Relaxed structures: P63mc InN(10-10) on R-3m Sr2NI(0001)

4 cells of InN(10-10) on 6 of Sr2NI(0001), with [1-21-3] along [1-100]; the film is strained by +4.9% and −2.1% in the plane and −0.7% along its normal. The learned potential PET-MAD placed the film on the substrate, for up to three pairs of terminations. DFT then relaxed up to 6 Å on each side of the interface, with the rest of the substrate held and the rest of the film rigid, and the same atoms of each slab alone.

The interface (18 I, 64 In, 82 N and 36 Sr atoms), relaxed in r2SCAN+rVV10:
200
Lattice="-6.0041 -3.4665 0 6.0041 -10.3994 0 0 0 61.44" pbc="T T F"
I 3.969 -9.261 6.896
I 1.967 -5.795 6.896
I -0.034 -2.328 6.896
Sr 2.045 -10.375 9.326
Sr 3.943 -6.967 9.255
Sr 0.043 -6.909 9.326
Sr 1.942 -3.501 9.255
Sr -1.958 -3.442 9.326
Sr -0.059 -0.034 9.255
N 3.982 -11.563 10.638
N 0.017 -11.544 10.595
N -1.984 -8.078 10.595
N 1.981 -8.097 10.638
N -3.986 -4.611 10.595
N -0.02 -4.63 10.638
Sr -0.013 -9.253 11.91
Sr 4.016 -9.237 11.936
Sr -2.015 -5.787 11.91
Sr 2.015 -5.77 11.936
Sr -4.016 -2.32 11.91
Sr 0.013 -2.304 11.936
I 2.001 -10.399 14.449
I 0 -6.933 14.449
I 4.003 -6.933 14.449
I -2.001 -3.466 14.449
I 2.001 -3.466 14.449
I 0 0 14.449
Sr 0 -11.555 16.991
Sr -2.001 -8.088 16.991
Sr 2.001 -8.088 16.991
Sr -4.003 -4.622 16.991
Sr 0 -4.622 16.991
Sr -2.001 -1.156 16.991
N 0 -9.244 18.305
N 4.003 -9.244 18.305
N -2.001 -5.777 18.305
N 2.001 -5.777 18.305
N -4.003 -2.311 18.305
N 0 -2.311 18.305
Sr 2.001 -10.399 19.62
Sr 0 -6.933 19.62
Sr 4.003 -6.933 19.62
Sr -2.001 -3.466 19.62
Sr 2.001 -3.466 19.62
Sr 0 0 19.62
I 0 -11.555 22.161
I -2.001 -8.088 22.161
I 2.001 -8.088 22.161
I -4.003 -4.622 22.161
I 0 -4.622 22.161
I -2.001 -1.156 22.161
Sr -3.986 -2.305 24.645
Sr 0.004 -9.187 24.734
Sr 3.986 -9.221 24.691
Sr -2.003 -5.776 24.687
Sr 1.997 -5.762 24.733
Sr -0.015 -2.311 24.674
N -2.027 -3.462 25.876
N -1.994 -10.353 26.015
N 2.021 -10.372 26.024
N -4.004 -6.912 26.049
N -5.987 -3.456 25.978
N -0.027 -6.918 26.05
Sr 0.012 -11.555 27.232
Sr 3.999 -11.521 27.301
Sr -4.003 -4.59 27.267
Sr -0.039 -4.604 27.325
Sr -2.048 -8.074 27.387
Sr 2.063 -8.042 27.408
I 4.287 -9.201 29.635
I 1.845 -5.677 29.74
I -2.156 -3.426 29.714
N 1.66 -9.557 32.226
N -1.323 -7.813 32.201
N -4.327 -6.082 32.253
N -1.32 -0.906 32.334
In -3.301 -4.321 32.535
In -0.324 -13.002 32.603
In 2.676 -7.795 32.553
In -0.3 -6.063 32.557
In 2.777 -11.083 33.193
In -0.221 -9.349 33.172
In -3.205 -7.616 33.174
In -0.197 -2.441 33.217
N -1.326 -11.249 33.283
N 1.698 -6.059 33.31
N -1.302 -4.342 33.298
N -4.313 -2.592 33.273
N 3.177 -10.39 35.286
N 0.181 -8.663 35.271
N -2.814 -6.937 35.274
N 0.193 -1.734 35.303
In 4.277 -8.493 35.36
In 1.282 -6.764 35.366
In -1.72 -5.037 35.359
In -4.718 -3.304 35.355
N 0.192 -12.119 36.322
In 1.291 -10.198 36.305
In -1.702 -8.468 36.304
N 3.195 -6.915 36.334
N 0.193 -5.183 36.334
N -2.806 -3.449 36.325
In 1.306 -3.274 36.308
In -1.703 -1.529 36.302
In -0.21 -12.815 38.343
N 1.687 -9.527 38.34
N -1.315 -7.794 38.34
In 2.793 -7.616 38.343
N -4.317 -6.061 38.34
In -0.21 -5.883 38.343
In -3.211 -4.149 38.343
N -1.315 -0.861 38.34
N -1.315 -11.261 39.368
In 2.792 -11.082 39.366
In -0.21 -9.349 39.366
In -3.212 -7.616 39.366
N 1.687 -6.061 39.368
N -1.315 -4.328 39.368
N -4.317 -2.595 39.368
In -0.21 -2.416 39.366
N 3.188 -10.394 41.384
N 0.186 -8.661 41.384
In 4.294 -8.482 41.387
N -2.816 -6.928 41.384
In 1.291 -6.749 41.387
In -1.711 -5.016 41.387
In -4.713 -3.283 41.387
N 0.186 -1.728 41.384
N 0.186 -12.128 42.413
In 1.291 -10.216 42.41
In -1.711 -8.482 42.41
N 3.188 -6.928 42.413
N 0.186 -5.195 42.413
N -2.816 -3.462 42.413
In 1.291 -3.283 42.41
In -1.711 -1.549 42.41
In -0.21 -12.815 44.431
N 1.687 -9.527 44.428
N -1.315 -7.794 44.428
In 2.793 -7.616 44.431
N -4.317 -6.061 44.428
In -0.21 -5.883 44.431
In -3.211 -4.149 44.431
N -1.315 -0.861 44.428
N -1.315 -11.261 45.457
In 2.792 -11.082 45.455
In -0.21 -9.349 45.455
In -3.212 -7.616 45.455
N 1.687 -6.061 45.457
N -1.315 -4.328 45.457
N -4.317 -2.595 45.457
In -0.21 -2.416 45.455
N 3.188 -10.394 47.472
N 0.186 -8.661 47.472
In 4.294 -8.482 47.476
N -2.816 -6.928 47.472
In 1.291 -6.749 47.476
In -1.711 -5.016 47.476
In -4.713 -3.283 47.476
N 0.186 -1.728 47.472
N 0.186 -12.128 48.501
In 1.291 -10.216 48.499
In -1.711 -8.482 48.499
N 3.188 -6.928 48.501
N 0.186 -5.195 48.501
N -2.816 -3.462 48.501
In 1.291 -3.283 48.499
In -1.711 -1.549 48.499
In -0.203 -12.8 50.531
N 1.691 -9.518 50.52
N -1.311 -7.785 50.52
In 2.799 -7.6 50.531
N -4.313 -6.051 50.52
In -0.203 -5.867 50.531
In -3.205 -4.133 50.531
N -1.311 -0.852 50.52
In 2.778 -11.102 51.477
In -0.224 -9.369 51.477
In -3.226 -7.636 51.477
In -0.224 -2.436 51.477
N -1.318 -11.265 51.551
N 1.684 -6.065 51.551
N -1.318 -4.332 51.551
N -4.32 -2.599 51.551
N 3.194 -10.379 53.574
N 0.192 -8.645 53.574
In 4.292 -8.475 53.648
N -2.81 -6.912 53.574
In 1.29 -6.742 53.648
In -1.712 -5.009 53.648
In -4.714 -3.276 53.648
N 0.192 -1.713 53.574
In 1.185 -10.392 54.262
In -1.817 -8.659 54.262
In 1.185 -3.459 54.262
In -1.816 -1.726 54.262
N 0.178 -12.134 54.545
N 3.18 -6.935 54.545
N 0.178 -5.201 54.545
N -2.824 -3.468 54.545

The strained slab of P63mc InN(10-10) alone (64 In and 64 N atoms), relaxed in r2SCAN+rVV10:
128
Lattice="-6.0041 -3.4665 0 6.0041 -10.3994 0 0 0 35.84" pbc="T T F"
N 1.678 -9.528 6.796
N -1.323 -7.795 6.796
N -4.326 -6.062 6.796
N -1.324 -0.862 6.796
In -0.316 -12.977 7.069
In 2.686 -7.778 7.069
In -0.316 -6.045 7.069
In -3.318 -4.311 7.069
In 2.79 -11.068 7.694
In -0.212 -9.335 7.694
In -3.214 -7.601 7.694
In -0.212 -2.402 7.694
N -1.31 -11.235 7.776
N 1.692 -6.035 7.776
N -1.31 -4.302 7.776
N -4.312 -2.569 7.776
N 3.181 -10.387 9.797
N 0.179 -8.654 9.797
N -2.823 -6.921 9.797
N 0.179 -1.721 9.797
In 4.276 -8.492 9.857
In 1.274 -6.759 9.857
In -1.728 -5.026 9.857
In -4.73 -3.292 9.857
N 0.187 -12.108 10.826
In 1.293 -10.192 10.808
In -1.709 -8.459 10.808
N 3.189 -6.909 10.826
N 0.187 -5.176 10.826
N -2.815 -3.442 10.826
In 1.293 -3.259 10.808
In -1.709 -1.526 10.808
In -0.216 -12.807 12.844
N 1.68 -9.52 12.841
N -1.322 -7.786 12.841
In 2.786 -7.608 12.844
N -4.324 -6.053 12.841
In -0.216 -5.875 12.844
In -3.218 -4.141 12.844
N -1.322 -0.854 12.841
N -1.322 -11.253 13.87
In 2.785 -11.074 13.867
In -0.217 -9.341 13.867
In -3.219 -7.608 13.867
N 1.68 -6.053 13.87
N -1.322 -4.32 13.87
N -4.324 -2.587 13.87
In -0.217 -2.408 13.867
N 3.181 -10.386 15.885
N 0.179 -8.653 15.885
In 4.287 -8.475 15.889
N -2.823 -6.92 15.885
In 1.285 -6.741 15.889
In -1.717 -5.008 15.889
In -4.72 -3.275 15.889
N 0.179 -1.72 15.885
N 0.179 -12.12 16.914
In 1.284 -10.208 16.912
In -1.718 -8.474 16.912
N 3.181 -6.92 16.914
N 0.179 -5.187 16.914
N -2.823 -3.454 16.914
In 1.284 -3.275 16.912
In -1.718 -1.542 16.912
In -0.216 -12.807 18.933
N 1.68 -9.52 18.93
N -1.322 -7.786 18.93
In 2.786 -7.608 18.933
N -4.324 -6.053 18.93
In -0.216 -5.875 18.933
In -3.218 -4.141 18.933
N -1.322 -0.854 18.93
N -1.322 -11.253 19.959
In 2.785 -11.074 19.956
In -0.217 -9.341 19.956
In -3.219 -7.608 19.956
N 1.68 -6.053 19.959
N -1.322 -4.32 19.959
N -4.324 -2.587 19.959
In -0.217 -2.408 19.956
N 3.181 -10.386 21.974
N 0.179 -8.653 21.974
In 4.287 -8.475 21.977
N -2.823 -6.92 21.974
In 1.285 -6.741 21.977
In -1.717 -5.008 21.977
In -4.72 -3.275 21.977
N 0.179 -1.72 21.974
N 0.179 -12.12 23.003
In 1.284 -10.208 23
In -1.718 -8.474 23
N 3.181 -6.92 23.003
N 0.179 -5.187 23.003
N -2.823 -3.454 23.003
In 1.284 -3.275 23
In -1.718 -1.542 23
In -0.21 -12.792 25.033
N 1.684 -9.51 25.022
N -1.318 -7.777 25.022
In 2.792 -7.592 25.033
N -4.32 -6.044 25.022
In -0.21 -5.859 25.033
In -3.212 -4.126 25.033
N -1.318 -0.844 25.022
In 2.772 -11.094 25.979
In -0.231 -9.361 25.979
In -3.233 -7.628 25.979
In -0.231 -2.428 25.979
N -1.325 -11.257 26.053
N 1.677 -6.057 26.053
N -1.325 -4.324 26.053
N -4.327 -2.591 26.053
N 3.187 -10.371 28.076
N 0.185 -8.637 28.076
In 4.285 -8.467 28.15
N -2.817 -6.904 28.076
In 1.284 -6.734 28.15
In -1.718 -5.001 28.15
In -4.721 -3.268 28.15
N 0.185 -1.705 28.076
In 1.179 -10.384 28.764
In -1.823 -8.651 28.764
In 1.179 -3.451 28.764
In -1.823 -1.718 28.764
N 0.171 -12.126 29.047
N 3.173 -6.927 29.047
N 0.171 -5.194 29.047
N -2.831 -3.46 29.047
